Relaxed crystal structures

BaRuCl6 (R-3m), relaxed in r2SCAN+rVV10:
{"group": "R-3m", "cell": {"a": 9.228, "c": 8.145}, "sites": [["Ba", "3a", 0, 0, 0], ["Ru", "3b", 0, 0, 0.5], ["Cl", "18h", 0.1173, 0.8827, 0.6687]]}

BaRuO3 (Pm-3m), relaxed in r2SCAN+rVV10:
{"group": "Pm-3m", "cell": {"a": 4.001}, "sites": [["Ba", "1a", 0, 0, 0], ["Ru", "1b", 0.5, 0.5, 0.5], ["O", "3c", 0, 0.5, 0.5]]}

BaRuO2N (Cmcm), relaxed in r2SCAN+rVV10:
{"group": "Cmcm", "cell": {"a": 5.833, "b": 9.778, "c": 5.034}, "sites": [["Ba", "4c", 0, 0.6646, 0.25], ["Ru", "4a", 0, 0, 0], ["N", "4c", 0, 0.149, 0.25], ["O", "8g", 0.2314, 0.9157, 0.25]]}

BaRu2O6 (Fm-3m), relaxed in r2SCAN+rVV10:
{"group": "Fm-3m", "cell": {"a": 7.736}, "sites": [["Ba", "4a", 0, 0, 0], ["Ru", "8c", 0.25, 0.25, 0.25], ["O", "24d", 0, 0.25, 0.25]]}

CaRu2O6 (Imm2), relaxed in r2SCAN+rVV10:
{"group": "Imm2", "cell": {"a": 5.345, "b": 7.43, "c": 5.332}, "sites": [["Ca", "2a", 0, 0, 0.52], ["Ru", "4d", 0, 0.2508, 0.0035], ["O", "2a", 0, 0, 0.0996], ["O", "2b", 0, 0.5, 0.9148], ["O", "8e", 0.2519, 0.2982, 0.2534]]}

BaRu2O6 (F222), relaxed in r2SCAN+rVV10:
{"group": "F222", "cell": {"a": 5.509, "b": 7.462, "c": 11.837}, "sites": [["Ba", "4a", 0, 0, 0], ["Ru", "8j", 0.5204, 0.25, 0.25], ["O", "8g", 0, 0, 0.2461], ["O", "8h", 0.25, 0.25, 0.1411], ["O", "8h", 0.25, 0.25, 0.6224]]}

BaRu2O6 (F222), relaxed in r2SCAN:
{"group": "F222", "cell": {"a": 5.534, "b": 7.474, "c": 11.925}, "sites": [["Ba", "4a", 0, 0, 0], ["Ru", "8j", 0.5201, 0.25, 0.25], ["O", "8g", 0, 0, 0.2459], ["O", "8h", 0.25, 0.25, 0.1421], ["O", "8h", 0.25, 0.25, 0.6234]]}

BaRuO3 (Cmcm), relaxed in r2SCAN+rVV10:
{"group": "Cmcm", "cell": {"a": 3.26, "b": 10.693, "c": 7.586}, "sites": [["Ba", "4c", 0, 0.2489, 0.25], ["Ru", "4a", 0, 0, 0], ["O", "4c", 0, 0.9578, 0.25], ["O", "8f", 0, 0.6146, 0.0384]]}

Ba2YRuO6 (Fm-3m), relaxed in r2SCAN+rVV10:
{"group": "Fm-3m", "cell": {"a": 8.326}, "sites": [["Ba", "8c", 0.25, 0.25, 0.25], ["Ru", "4a", 0, 0, 0], ["Y", "4b", 0.5, 0.5, 0.5], ["O", "24e", 0.2344, 0, 0]]}

BaRu2O7 (C2), relaxed in r2SCAN+rVV10:
{"group": "C2", "cell": {"a": 8.898, "b": 6.931, "c": 5.02, "beta": 94.28}, "sites": [["Ba", "2b", 0, 0.465, 0.5], ["Ru", "4c", 0.1502, 1.0008, 0.8321], ["O", "2a", 0, 0.1336, 0], ["O", "4c", 0.3184, 0.944, 0.0108], ["O", "4c", 0.184, 0.1339, 0.5451], ["O", "4c", 0.0423, 0.797, 0.7593]]}

BaRu2O5F2 (C2), relaxed in r2SCAN+rVV10:
{"group": "C2", "cell": {"a": 9.376, "b": 7.101, "c": 4.773, "beta": 88.52}, "sites": [["Ba", "2b", 0, 0.465, 0.5], ["Ru", "4c", 0.1532, -0.0116, 0.8498], ["O", "2a", 0, 0.1359, 0], ["O", "4c", 0.3057, 0.9543, 0.035], ["F", "4c", 0.161, 0.1656, 0.5387], ["O", "4c", 0.0623, 0.7925, 0.7362]]}
